Relaxed structures: P42/mnm SnO2(110) on Pbam Pb3O4(100)

3 cells of SnO2(110) on 2 of Pb3O4(100), with [1-10] along [001]; the film is strained by +2.8% and +2.4% in the plane and −0.9% along its normal. The learned potential PET-MAD placed the film on the substrate, for up to three pairs of terminations. DFT then relaxed up to 6 Å on each side of the interface, with the rest of the substrate held and the rest of the film rigid, and the same atoms of each slab alone.

The interface (128 O, 42 Pb and 36 Sn atoms), relaxed in r2SCAN+rVV10:
206
Lattice="6.878 0 0 0 9.8833 0 0 0 57.6" pbc="T T F"
O 1.724 1.006 7.133
O 5.163 1.006 7.133
O 0.002 8.006 7.164
O 3.441 8.006 7.164
Pb 0.003 0.054 8.05
Pb 3.442 0.054 8.05
Pb 1.721 6.942 8.144
Pb 5.16 6.942 8.144
Pb 1.721 3.101 8.183
Pb 5.16 3.101 8.183
O 0.003 1.98 9.184
O 3.442 1.98 9.184
O 1.72 8.987 9.227
O 5.159 8.987 9.227
O 1.72 4.048 10.426
O 5.159 4.048 10.426
O 3.436 6.847 10.514
O 6.875 6.847 10.514
Pb 1.723 1.833 11.51
Pb 5.162 1.833 11.51
Pb 0 4.949 11.541
Pb 3.439 4.949 11.541
Pb 1.717 8.053 11.544
Pb 5.156 8.053 11.544
O 0 3.029 12.543
O 3.439 3.029 12.543
O 1.72 5.833 12.64
O 5.159 5.833 12.64
O 1.72 0.891 13.829
O 5.159 0.891 13.829
O 0 7.971 13.926
O 3.439 7.971 13.926
Pb 0 0 14.937
Pb 3.439 0 14.937
Pb 1.72 3.094 14.884
Pb 5.159 3.094 14.884
Pb 1.72 6.789 14.989
Pb 5.159 6.789 14.989
O 0 1.912 15.947
O 3.439 1.912 15.947
O 1.72 8.992 16.044
O 5.159 8.992 16.044
O 1.72 4.051 17.233
O 5.159 4.051 17.233
O 0 6.854 17.33
O 3.439 6.854 17.33
Pb 1.72 1.848 18.288
Pb 5.159 1.848 18.288
Pb 0 4.942 18.341
Pb 3.439 4.942 18.341
Pb 1.72 8.036 18.393
Pb 5.159 8.036 18.393
O 0 3.029 19.351
O 3.439 3.029 19.351
O 1.72 5.833 19.448
O 5.159 5.833 19.448
O 1.72 0.891 20.637
O 5.159 0.891 20.637
O 0 7.971 20.734
O 3.439 7.971 20.734
Pb 0 0 21.745
Pb 3.439 0 21.745
Pb 1.72 3.094 21.692
Pb 5.159 3.094 21.692
Pb 1.72 6.789 21.797
Pb 5.159 6.789 21.797
O 0 1.912 22.755
O 3.439 1.912 22.755
O 1.72 8.992 22.852
O 5.159 8.992 22.852
O 1.72 4.051 24.041
O 5.159 4.051 24.041
O 0 6.854 24.138
O 3.439 6.854 24.138
Pb 5.181 1.927 24.994
Pb 3.407 4.935 25.066
Pb 0.027 4.955 25.143
Pb 1.728 8.018 25.241
Pb 5.163 8.09 25.174
Pb 1.751 1.863 25.523
O 3.53 3.12 26.143
O 6.829 3.09 26.189
O 1.723 5.85 26.247
O 5.115 5.86 26.294
O 3.416 8.094 27.102
O 4.882 0.674 27.798
O 2.039 1.443 27.808
Pb 3.974 6.297 28.202
Pb 5.083 2.865 28.509
Pb 3.016 9.66 28.476
O 1.185 8.596 28.788
Pb 0.608 6.465 28.944
O 5.615 7.585 28.942
Pb 1.612 3.182 29.207
Pb 6.188 9.618 29.339
O 6.708 1.725 29.479
O 3.61 2.934 30.321
O 4.101 9.585 30.337
O 0.465 6.427 31.211
O 0.581 3.2 31.294
O 0.344 9.64 31.261
Sn 3.816 3.082 32.323
O 5.175 4.791 32.323
Sn 0.399 1.486 32.44
O 5.18 1.466 32.439
O 2.574 4.838 32.405
O 2.569 7.996 32.384
O 5.183 7.986 32.448
Sn 3.864 9.684 32.383
O 2.505 1.392 32.452
Sn 0.432 4.789 32.492
Sn 0.439 8.032 32.501
Sn 3.891 6.396 32.608
O 0.39 3.124 33.789
O 0.411 6.4 33.788
O 0.423 9.689 33.769
O 3.839 3.123 34.441
O 3.861 9.667 34.47
O 3.862 6.395 34.579
Sn 3.848 1.458 35.735
O 1.747 1.456 35.802
O 5.95 1.453 35.803
Sn 0.405 3.102 35.801
Sn 3.845 4.727 35.814
O 1.741 4.753 35.808
O 5.951 4.753 35.811
Sn 0.409 6.397 35.818
O 1.746 8.041 35.8
O 5.96 8.044 35.808
Sn 3.854 8.061 35.825
Sn 0.414 9.693 35.795
O 3.847 3.102 37.074
O 3.847 6.397 37.074
O 3.847 9.691 37.074
O 0.41 3.102 37.839
O 0.41 6.396 37.839
O 0.41 9.69 37.839
O 2.522 1.448 39.122
Sn 0.411 1.455 39.122
O 5.177 1.464 39.12
Sn 3.851 3.103 39.122
Sn 0.411 4.749 39.122
O 2.522 4.743 39.122
O 5.177 4.758 39.12
Sn 3.851 6.397 39.122
Sn 0.411 8.043 39.122
O 2.522 8.037 39.122
O 5.177 8.052 39.12
Sn 3.851 9.691 39.122
O 0.408 3.102 40.405
O 0.408 6.397 40.405
O 0.408 9.691 40.405
O 3.849 3.102 41.169
O 3.849 6.396 41.169
O 3.849 9.69 41.169
O 5.961 1.448 42.453
O 1.738 1.464 42.451
Sn 3.85 1.455 42.453
Sn 0.412 3.103 42.452
Sn 3.85 4.749 42.453
O 5.961 4.743 42.453
O 1.738 4.758 42.451
Sn 0.412 6.397 42.452
Sn 3.85 8.043 42.453
O 5.961 8.037 42.453
O 1.738 8.052 42.451
Sn 0.412 9.691 42.452
O 3.847 3.102 43.735
O 3.847 6.397 43.735
O 3.847 9.691 43.735
O 0.41 3.102 44.499
O 0.41 6.396 44.499
O 0.41 9.69 44.499
Sn 0.408 1.454 45.734
Sn 0.408 4.748 45.734
Sn 0.408 8.043 45.734
O 2.504 1.454 45.769
O 5.19 1.454 45.767
Sn 3.847 3.101 45.811
O 2.504 4.748 45.769
O 5.19 4.749 45.767
Sn 3.847 6.395 45.811
O 2.504 8.043 45.769
O 5.19 8.043 45.767
Sn 3.847 9.69 45.811
O 0.405 3.102 47.034
O 0.405 6.396 47.034
O 0.405 9.691 47.034
O 3.848 3.1 47.845
O 3.848 6.395 47.845
O 3.848 9.689 47.845
Sn 0.409 3.104 49.029
Sn 0.409 6.398 49.029
Sn 0.409 9.693 49.029
O 1.672 1.457 49.265
Sn 3.847 1.456 49.273
O 6.022 1.456 49.27
O 1.672 4.751 49.265
Sn 3.847 4.75 49.273
O 6.022 4.75 49.27
O 1.672 8.045 49.265
Sn 3.847 8.045 49.273
O 6.022 8.045 49.27
O 3.841 3.103 50.412
O 3.841 6.398 50.412
O 3.841 9.692 50.412

The strained slab of P42/mnm SnO2(110) alone (72 O and 36 Sn atoms), relaxed in r2SCAN+rVV10:
108
Lattice="6.878 0 0 0 9.8833 0 0 0 33.6" pbc="T T F"
O 0.396 3.107 7.179
O 0.396 6.401 7.18
O 0.396 9.696 7.18
Sn 0.397 1.459 8.316
O 2.57 1.459 8.334
O 5.102 1.459 8.335
Sn 0.397 4.753 8.316
O 2.571 4.754 8.334
O 5.101 4.754 8.335
Sn 0.397 8.048 8.316
O 2.57 8.048 8.334
O 5.101 8.048 8.335
Sn 3.836 3.106 8.564
Sn 3.836 6.401 8.564
Sn 3.836 9.695 8.564
O 0.398 3.106 9.749
O 0.397 6.401 9.748
O 0.398 9.694 9.748
O 3.836 3.106 10.55
O 3.837 6.401 10.55
O 3.837 9.695 10.55
O 1.744 1.459 11.82
O 5.93 1.459 11.821
Sn 0.398 3.106 11.775
O 1.744 4.753 11.82
O 5.93 4.753 11.82
Sn 0.398 6.4 11.775
O 1.744 8.048 11.819
O 5.93 8.048 11.82
Sn 0.398 9.695 11.775
Sn 3.837 1.459 11.854
Sn 3.837 4.753 11.854
Sn 3.837 8.048 11.854
O 3.837 3.106 13.088
O 3.837 6.401 13.088
O 3.837 9.695 13.088
O 0.4 3.105 13.852
O 0.4 6.4 13.852
O 0.4 9.694 13.852
Sn 0.401 1.458 15.136
O 2.511 1.452 15.135
O 5.167 1.467 15.134
Sn 3.84 3.107 15.135
O 2.511 4.747 15.135
Sn 0.401 4.753 15.136
O 5.167 4.762 15.134
Sn 3.84 6.401 15.135
Sn 0.401 8.047 15.136
O 2.511 8.041 15.135
O 5.167 8.056 15.134
Sn 3.84 9.695 15.135
O 0.398 3.106 16.418
O 0.398 6.401 16.418
O 0.398 9.695 16.418
O 3.839 3.105 17.182
O 3.839 6.4 17.182
O 3.839 9.694 17.182
O 1.728 1.467 18.464
Sn 3.84 1.458 18.466
O 5.95 1.452 18.466
Sn 0.401 3.107 18.466
O 5.95 4.747 18.466
O 1.728 4.762 18.464
Sn 3.84 4.753 18.466
Sn 0.401 6.401 18.466
Sn 3.84 8.047 18.466
O 5.95 8.041 18.466
O 1.728 8.056 18.464
Sn 0.401 9.695 18.466
O 3.837 3.106 19.749
O 3.837 6.401 19.749
O 3.837 9.695 19.749
O 0.4 3.105 20.513
O 0.4 6.4 20.513
O 0.4 9.694 20.513
Sn 0.398 1.458 21.748
Sn 0.398 4.752 21.748
Sn 0.398 8.047 21.748
O 2.494 1.457 21.782
O 5.18 1.458 21.781
Sn 3.836 3.105 21.824
O 2.494 4.752 21.782
O 5.18 4.753 21.781
Sn 3.836 6.399 21.824
O 2.494 8.046 21.782
O 5.18 8.047 21.781
Sn 3.836 9.694 21.824
O 0.395 3.106 23.047
O 0.395 6.4 23.047
O 0.395 9.695 23.047
O 3.837 3.104 23.858
O 3.837 6.399 23.858
O 3.837 9.693 23.858
Sn 0.398 3.107 25.042
Sn 0.398 6.402 25.042
Sn 0.398 9.696 25.042
O 1.662 1.46 25.279
Sn 3.837 1.46 25.286
O 6.012 1.46 25.283
O 1.662 4.755 25.279
Sn 3.837 4.754 25.286
O 6.012 4.754 25.283
O 1.662 8.049 25.279
Sn 3.837 8.049 25.286
O 6.012 8.049 25.283
O 3.831 3.107 26.425
O 3.831 6.402 26.425
O 3.831 9.696 26.425
